Relaxed surfaces of Th2C (Fd-3m)

Miller indices refer to the conventional cell with roughly a = 10.5 Å. A slab's termination, or an adsorbate's site, needn't be the most stable one. Unless it was free, the lattice is the bulk crystal's, which may come from another functional.

A (111) slab (16 C and 32 Th atoms, net moment 4.7 μB), relaxed in r2SCAN:
48
Lattice="7.5154 0 0 0 13.017 0 0 0 27.8926" pbc="T T F"
C 1.879 1.102 8.436
Th 0.073 2.137 9.386
Th 3.684 2.137 9.386
Th 1.879 12.019 9.38
Th 1.879 5.489 9.503
Th 5.637 5.625 9.542
Th 3.881 8.605 9.54
Th 7.392 8.605 9.54
Th 5.637 11.908 9.481
C 3.781 0.001 10.78
C 7.492 0.001 10.78
C 1.879 3.288 10.795
C 0.053 6.496 10.894
C 3.704 6.496 10.894
C 5.637 9.817 10.884
Th 1.879 1.097 12.3
Th 5.637 0.988 12.396
Th 0.098 4.395 12.394
Th 3.66 4.395 12.394
Th 1.879 7.515 12.421
Th 5.637 7.605 12.368
Th 3.837 10.9 12.375
Th 7.436 10.9 12.375
C 5.637 11.947 13.907
C 1.879 5.409 13.985
Th 1.879 3.351 15.497
Th 0.079 6.456 15.518
Th 3.678 6.456 15.518
Th 1.879 9.751 15.524
Th 5.637 9.841 15.472
Th 3.856 12.961 15.499
Th 7.418 12.961 15.499
Th 5.637 3.242 15.593
C 1.879 7.54 17.009
C 3.811 10.86 16.998
C 7.462 10.86 16.998
C 5.637 1.051 17.097
C 0.024 4.338 17.113
C 3.734 4.338 17.113
Th 1.879 5.449 18.411
Th 0.123 8.751 18.353
Th 3.634 8.751 18.353
Th 1.879 11.731 18.351
Th 5.637 11.867 18.389
Th 3.831 2.202 18.506
Th 7.442 2.202 18.506
Th 5.637 5.337 18.512
C 5.637 3.237 19.456

A (111) slab (8 C and 16 Th atoms, net moment 3 μB), relaxed in r2SCAN with the first 12 atoms held:
24
Lattice="7.5154 0 0 -3.7577 6.5085 0 0 0 26.3136" pbc="T T F"
C 0 0 10.878
C 3.758 0 10.878
C -1.879 3.254 10.878
Th 5.637 1.085 12.277
Th 1.879 0.958 12.367
Th -0.11 4.403 12.367
Th 3.868 4.403 12.367
C -1.879 5.424 13.946
Th -1.879 3.381 15.525
Th -3.648 6.445 15.525
Th -0.11 6.445 15.525
Th 1.879 3.254 15.615
C 5.637 1.085 8.45
Th -0.079 2.124 9.415
Th 3.837 2.124 9.415
Th 1.879 5.515 9.415
Th -1.879 5.424 9.511
C 1.879 1.04 17.057
C -0.039 4.361 17.057
C 3.797 4.361 17.057
Th 0.12 2.239 18.408
Th 3.637 2.239 18.408
Th 1.879 5.285 18.408
Th -1.879 5.424 18.448

A (100) slab (8 C and 16 Th atoms, net moment 1.1 μB), relaxed in r2SCAN:
24
Lattice="7.5154 0 0 0 7.5154 0 0 0 23.7469" pbc="T T F"
C 3.768 0 7.989
C 7.505 0 7.989
Th 5.637 1.683 7.979
Th 5.637 5.833 7.979
Th 1.879 1.735 8.057
Th 1.879 5.781 8.057
C 1.879 1.873 10.544
C 1.879 5.642 10.544
Th 0.06 0 10.59
Th 3.697 0 10.59
Th 0.085 3.758 10.602
Th 3.672 3.758 10.602
Th 1.879 1.964 13.145
Th 1.879 5.551 13.145
Th 5.637 1.939 13.157
C 3.763 3.758 13.203
C 7.51 3.758 13.203
Th 5.637 5.576 13.157
Th 3.902 3.758 15.69
Th 7.371 3.758 15.69
Th 3.954 0 15.767
Th 7.319 0 15.767
C 5.637 1.868 15.758
C 5.637 5.647 15.758

A (311) slab (16 C and 32 Th atoms, net moment 5.8 μB), relaxed in r2SCAN with the first 17 atoms held:
48
Lattice="7.5154 0 0 -3.7577 12.4628 0 0 0 29.2629" pbc="T T F"
C -1.879 9.63 12.617
Th -0.11 11.363 13.348
Th 3.868 11.363 13.348
Th 5.637 5.231 13.395
Th 1.879 5.165 13.535
C 1.879 0.566 14.219
C 0 6.798 14.219
C 3.758 6.798 14.219
Th -1.879 8.431 14.903
Th 1.879 8.365 15.044
Th 0.11 2.233 15.091
Th 3.648 2.233 15.091
C 1.879 3.965 15.821
Th 0.11 5.698 16.552
Th 3.648 5.698 16.552
Th -1.879 12.029 16.599
Th 1.879 11.963 16.74
C 1.879 12.404 8.381
Th -0.116 1.309 8.834
Th 3.874 1.309 8.834
C 5.637 2.943 9.603
Th 1.879 10.969 10.182
Th -0.168 4.591 10.302
Th 3.925 4.591 10.302
Th -1.879 10.923 10.341
C 0.011 0.008 10.974
C 3.747 0.008 10.974
C 5.637 6.22 11.013
Th 1.879 1.691 11.888
Th 5.637 1.729 11.913
Th -0.126 7.874 11.882
Th 3.884 7.874 11.882
C 1.879 7.392 17.413
C 0.017 1.184 17.453
C 3.74 1.184 17.453
Th 1.879 2.805 18.129
Th 0.051 9.13 18.114
Th 3.706 9.13 18.114
Th 5.637 2.674 18.196
C 1.879 10.808 18.992
Th 3.869 0.027 19.688
Th 7.404 0.027 19.688
Th 1.879 6.484 19.707
Th -1.879 6.565 19.828
C 0.021 8.031 20.48
C 3.736 8.031 20.48
Th -1.879 9.631 21.048
Th 1.879 9.631 21.137

A (211) slab (20 C and 40 Th atoms, net moment 8.8 μB), relaxed in r2SCAN with the first 24 atoms held:
60
Lattice="7.5154 0 0 0 18.4088 0 0 0 27.4887" pbc="T T F"
Th 0.11 16.92 12.022
Th 3.648 16.92 12.022
Th 3.868 7.625 12.149
Th 7.405 7.625 12.149
C 0 12.273 12.085
C 3.758 12.273 12.085
Th 1.879 13.762 13.043
C 1.879 0 13.17
Th 5.637 4.737 13.17
C 5.637 9.204 13.17
Th 5.637 13.672 13.17
Th 1.879 4.647 13.297
Th 3.868 10.783 14.191
Th 7.405 10.783 14.191
Th 0.11 1.489 14.319
Th 3.648 1.489 14.319
C 0 6.136 14.255
C 3.758 6.136 14.255
Th 5.637 7.625 15.213
C 1.879 3.068 15.34
Th 1.879 7.536 15.34
C 5.637 12.273 15.34
Th 1.879 17.01 15.34
Th 5.637 16.92 15.467
Th 3.887 1.636 8.102
Th 7.386 1.636 8.102
Th 1.879 17.072 8.948
C 5.637 3.167 8.985
Th 5.637 17.2 8.956
C 1.879 12.505 9.422
C 0.039 0.045 9.977
C 3.719 0.045 9.977
Th 3.943 4.63 10.002
Th 7.33 4.63 10.002
Th 0.073 13.816 9.967
Th 3.685 13.816 9.967
C 1.879 15.363 10.898
C 5.637 6.153 11.044
Th 1.879 10.85 11.002
Th 1.879 1.535 11.059
Th 5.637 1.579 11.115
Th 5.637 10.784 11.16
Th 3.811 13.869 16.335
Th 7.462 13.869 16.335
Th 0.07 4.598 16.352
Th 3.688 4.598 16.352
C 0.05 0.037 16.464
C 3.707 0.037 16.464
C 1.879 5.875 16.932
Th 5.637 1.32 17.431
Th 1.879 1.478 17.409
Th 5.637 10.984 17.442
Th 1.879 11.077 17.53
C 5.637 15.372 17.492
C 3.808 12.379 18.474
C 7.465 12.379 18.474
Th 3.859 16.889 18.459
Th 7.414 16.889 18.459
Th 1.879 13.783 19.327
Th 5.637 13.843 19.401
